Relaxed crystal structures

Na2ZnSn2S6 (Fdd2), relaxed in r2SCAN+rVV10:
{"group": "Fdd2", "cell": {"a": 13.002, "b": 23.456, "c": 7.242}, "sites": [["Na", "16b", 0.0791, 0.2009, 0], ["Zn", "8a", 0, 0, 0.2369], ["Sn", "16b", 0.1226, 0.1111, 0.5134], ["S", "16b", 0.037, 0.4208, 0.5539], ["S", "16b", 0.0548, 0.3629, 0.0754], ["S", "16b", 0.1044, 0.2649, 0.6717]]}

Na2Ga2SnS6 (Fdd2), relaxed in r2SCAN+rVV10:
{"group": "Fdd2", "cell": {"a": 12.697, "b": 23.36, "c": 7.226}, "sites": [["Na", "16b", 0.079, 0.1955, 0], ["Sn", "8a", 0, 0, 0.2582], ["Ga", "16b", 0.1212, 0.1137, 0.5441], ["S", "16b", 0.0457, 0.4188, 0.5722], ["S", "16b", 0.0503, 0.3646, 0.0764], ["S", "16b", 0.0988, 0.2714, 0.6963]]}

Na2In2GeS6 (Fdd2), relaxed in r2SCAN+rVV10:
{"group": "Fdd2", "cell": {"a": 13.455, "b": 22.468, "c": 7.274}, "sites": [["Na", "16b", 0.0756, 0.2047, 0], ["Ge", "8a", 0, 0, 0.2325], ["In", "16b", 0.1018, 0.119, 0.5445], ["S", "16b", 0.0469, 0.4239, 0.5611], ["S", "16b", 0.0699, 0.3534, 0.0954], ["S", "16b", 0.1182, 0.2684, 0.6578]]}

Na2Ga2SnS6 (I-42d), relaxed in r2SCAN+rVV10:
{"group": "I-42d", "cell": {"a": 6.297, "c": 26.693}, "sites": [["Na", "8c", 0, 0, 0.1787], ["Sn", "4a", 0, 0, 0], ["Ga", "8c", 0, 0, 0.3358], ["S", "16e", 0.279, 0.2036, 0.0383], ["S", "8d", 0.7026, 0.25, 0.125]]}

Na2In2GeS6 (I-42d), relaxed in r2SCAN+rVV10:
{"group": "I-42d", "cell": {"a": 6.361, "c": 28.299}, "sites": [["Na", "8c", 0, 0, 0.1746], ["Ge", "4a", 0, 0, 0], ["In", "8c", 0, 0, 0.3301], ["S", "16e", 0.2414, 0.2041, 0.0336], ["S", "8d", 0.716, 0.25, 0.125]]}

Na2In2SnS6 (I-42d), relaxed in r2SCAN+rVV10:
{"group": "I-42d", "cell": {"a": 6.462, "c": 28.116}, "sites": [["Na", "8c", 0, 0, 0.1769], ["Sn", "4a", 0, 0, 0], ["In", "8c", 0, 0, 0.3333], ["S", "16e", 0.2621, 0.2147, 0.0353], ["S", "8d", 0.7228, 0.25, 0.125]]}

Na2ZnSn2S6 (C2), relaxed in r2SCAN+rVV10:
{"group": "C2", "cell": {"a": 11.811, "b": 6.375, "c": 7.367, "beta": 88.11}, "sites": [["Na", "2a", 0, 0.94, 0], ["Na", "2b", 0, 1.0191, 0.5], ["Zn", "2a", 0, 0.4678, 0], ["Sn", "4c", 0.234, 0.7802, 0.6781], ["S", "4c", 0.1464, 0.2373, 0.0752], ["S", "4c", 0.0439, 0.6613, 0.7343], ["S", "4c", 0.2034, 0.1597, 0.6231]]}

Na2CdGe2S6 (Fdd2), relaxed in r2SCAN+rVV10:
{"group": "Fdd2", "cell": {"a": 12.203, "b": 23.743, "c": 7.283}, "sites": [["Na", "16b", 0.0921, 0.1958, 0], ["Cd", "8a", 0, 0, 0.2465], ["Ge", "16b", 0.1428, 0.1084, 0.5106], ["S", "16b", 0.0266, 0.4118, 0.5568], ["S", "16b", 0.036, 0.3684, 0.05], ["S", "16b", 0.085, 0.2687, 0.7003]]}

Na2CdGe2S6 (Fdd2), relaxed in r2SCAN+rVV10:
{"group": "Fdd2", "cell": {"a": 9.108, "b": 26.219, "c": 8.687}, "sites": [["Na", "16b", 0.2505, 0.0705, 0.25], ["Cd", "8a", 0, 0, 0.0271], ["Ge", "16b", 0.7862, 0.0846, 0.3221], ["S", "16b", 0.9621, 0.0864, 0.155], ["S", "16b", 0.2684, 0.0133, 0.952], ["S", "16b", 0.5563, 0.0963, 0.2276]]}

Na2Ga2SnS6 (Fdd2), relaxed in r2SCAN+rVV10:
{"group": "Fdd2", "cell": {"a": 9.362, "b": 25.271, "c": 8.84}, "sites": [["Na", "16b", 0.2654, 0.0789, 0.25], ["Sn", "8a", 0, 0, 0.0539], ["Ga", "16b", 0.7704, 0.0841, 0.3364], ["S", "16b", 0.9758, 0.0809, 0.1978], ["S", "16b", 0.244, 0.0055, 0.9645], ["S", "16b", 0.5523, 0.0936, 0.2326]]}

Na2In2SiS6 (I-42d), relaxed in r2SCAN+rVV10:
{"group": "I-42d", "cell": {"a": 6.3, "c": 28.509}, "sites": [["Na", "8c", 0, 0, 0.1739], ["Si", "4a", 0, 0, 0], ["In", "8c", 0, 0, 0.3288], ["S", "16e", 0.2313, 0.1979, 0.0329], ["S", "8d", 0.7135, 0.25, 0.125]]}

Na2In2GeS6 (Fdd2), relaxed in r2SCAN+rVV10:
{"group": "Fdd2", "cell": {"a": 9.01, "b": 26.741, "c": 9.237}, "sites": [["Na", "16b", 0.2515, 0.0801, 0.25], ["Ge", "8a", 0, 0, -0.0032], ["In", "16b", 0.725, 0.0831, 0.2377], ["S", "16b", 0.9753, 0.0716, 0.1191], ["S", "16b", 0.22, 0.008, 0.8954], ["S", "16b", 0.5068, 0.0822, 0.0819]]}

Na2Ga2SiS6 (Fdd2), relaxed in r2SCAN+rVV10:
{"group": "Fdd2", "cell": {"a": 8.665, "b": 26.253, "c": 8.679}, "sites": [["Na", "16b", 0.247, 0.0792, 0.25], ["Si", "8a", 0, 0, -0.0142], ["Ga", "16b", 0.7273, 0.0848, 0.2302], ["S", "16b", 0.9621, 0.0702, 0.1064], ["S", "16b", 0.2171, 0.0134, 0.8815], ["S", "16b", 0.5177, 0.0867, 0.0774]]}
